Relaxed surfaces of CdSF4K4 (I4/mmm)

Miller indices refer to the conventional cell with roughly a = 3.8 Å, c = 27.4 Å. A slab's termination, or an adsorbate's site, needn't be the most stable one. Unless it was free, the lattice is the bulk crystal's, which may come from another functional.

A (001) slab (1 Cd, 4 F, 4 K and 1 S atoms), relaxed in r2SCAN with the first 2 atoms held:
10
Lattice="3.7319 0 0 0 3.7319 0 0 0 26.6308" pbc="T T F"
K 0 0 13.389
F 1.866 1.866 13.451
S 1.866 1.866 7.74
Cd 0 0 8.024
F 0 0 10.642
K 1.866 1.866 10.788
F 0 0 16.081
K 1.866 1.866 16.086
K 0 0 18.737
F 1.866 1.866 18.716

A (001) slab (1 Cd, 4 F, 4 K and 1 S atoms), relaxed in r2SCAN with the first 2 atoms held:
10
Lattice="3.7319 0 0 0 3.7319 0 0 0 26.9022" pbc="T T F"
S 0 0 13.451
Cd 1.866 1.866 13.451
F 0 0 7.808
K 1.866 1.866 7.837
K 0 0 10.425
F 1.866 1.866 10.568
F 1.866 1.866 16.335
K 0 0 16.477
F 0 0 19.094
K 1.866 1.866 19.065

A (112) slab (5 Cd, 20 F, 20 K and 5 S atoms), relaxed in r2SCAN with the first 18 atoms held:
50
Lattice="5.2777 0 0 0 14.1791 0 0 0 27.9913" pbc="T T F"
F 2.639 7.625 11.91
K 0 7.686 11.922
K 2.639 10.226 12.403
F 0 10.386 12.433
Cd 0 13.197 12.965
S 2.639 13.197 12.965
F 0 1.828 13.498
K 2.639 1.989 13.528
K 0 4.529 14.009
F 2.639 4.59 14.021
F 0 7.134 14.503
K 2.639 7.194 14.514
K 0 9.735 14.995
F 2.639 9.895 15.026
S 0 12.706 15.558
Cd 2.639 12.706 15.558
F 2.639 1.337 16.091
K 0 1.498 16.121
S 2.639 14.104 7.782
Cd 0 0.44 8.086
F 0 2.677 8.335
K 2.639 2.986 8.415
K 0 5.487 8.813
F 2.639 5.558 8.814
F 0 8.036 9.332
K 2.639 8.107 9.276
K 0 10.571 9.75
F 2.639 10.829 9.878
Cd 2.639 13.149 10.173
S 0 13.525 10.385
F 2.639 2.635 10.937
K 0 2.437 11.031
F 0 5.085 11.385
K 2.639 5.1 11.444
K 2.639 4.05 16.594
F 0 4.017 16.659
K 0 6.647 17.114
F 2.639 6.587 17.081
F 0 9.157 17.615
K 2.639 9.251 17.635
S 2.639 12.298 18.147
Cd 0 12.718 18.087
F 0 0.736 18.684
K 2.639 1.078 18.714
F 2.639 3.55 19.18
K 0 3.578 19.257
F 0 6.085 19.682
K 2.639 6.119 19.71
K 0 8.701 20.136
F 2.639 8.563 20.15

A (114) slab (5 Cd, 20 F, 20 K and 5 S atoms), relaxed in r2SCAN with the first 22 atoms held:
50
Lattice="5.2777 0 0 2.6388 14.8975 0 0 0 29.3527" pbc="T T F"
K 2.639 4.311 12.235
F 5.278 4.368 12.257
Cd 2.639 13.028 12.715
S 5.278 13.028 12.715
F 2.639 6.79 13.174
K 5.278 6.847 13.196
F 5.278 0.805 13.729
K 2.639 0.958 13.787
K 2.639 9.265 14.112
F 5.278 9.418 14.17
F 2.639 3.434 14.724
K 5.278 3.376 14.703
S 2.639 12.093 15.183
Cd 5.278 12.093 15.183
F 5.278 5.855 15.642
K 2.639 5.913 15.664
F 5.278 14.768 16.196
K 5.278 0.023 16.254
K 5.278 8.33 16.579
F 2.639 8.483 16.637
K 2.639 2.441 17.17
F 5.278 2.499 17.192
S 2.639 0.073 7.84
Cd 5.278 0.413 8.175
K 2.639 2.977 8.778
F 5.278 2.621 8.85
F 2.639 5.317 9.834
K 5.278 5.35 9.788
S 2.639 13.835 10.25
Cd 5.278 14.314 10.325
F 5.278 7.711 10.741
K 2.639 7.875 10.724
F 2.639 1.715 11.199
K 5.278 1.869 11.397
K 5.278 10.208 11.603
F 2.639 10.327 11.784
S 5.278 11.225 17.668
Cd 2.639 11.6 17.657
F 2.639 4.915 18.111
K 5.278 4.95 18.116
F 2.639 13.71 18.621
K 5.278 14.037 18.74
F 5.278 7.297 19.069
K 2.639 7.531 19.055
F 2.639 1.536 19.619
K 5.278 1.554 19.68
F 5.278 3.944 20.581
K 2.639 4.015 20.576
F 2.639 6.411 21.404
K 5.278 6.425 21.442

A (110) slab (4 Cd, 16 F, 16 K and 4 S atoms), relaxed in r2SCAN with the first 20 atoms held:
40
Lattice="5.2777 0 0 -2.6388 13.9314 0 0 0 23.4765" pbc="T T F"
S 0 0 10.419
Cd 2.639 0 10.419
F 2.639 2.861 10.419
K 0 3.024 10.419
K 2.639 5.609 10.419
F 0 5.671 10.419
K 0 8.322 10.419
F 2.639 8.26 10.419
K 2.639 10.907 10.419
F 0 11.071 10.419
Cd 0 0 13.058
S 2.639 0 13.058
F 0 2.861 13.058
K 2.639 3.024 13.058
K 0 5.609 13.058
F 2.639 5.671 13.058
F 0 8.26 13.058
K 2.639 8.322 13.058
K 0 10.907 13.058
F 2.639 11.071 13.058
S 2.639 0 7.789
F 0 2.692 7.802
K 2.639 3.011 7.781
K 0 5.597 7.76
F 2.639 5.679 7.81
F 0 8.253 7.81
K 2.639 8.334 7.76
K 0 10.921 7.781
F 2.639 11.239 7.802
Cd 0 0 7.892
Cd 2.639 0 15.585
S 0 0 15.687
F 2.639 2.692 15.674
K 0 3.011 15.695
K 2.639 5.597 15.716
F 0 5.679 15.667
K 0 8.334 15.716
F 2.639 8.253 15.667
K 2.639 10.921 15.695
F 0 11.239 15.674
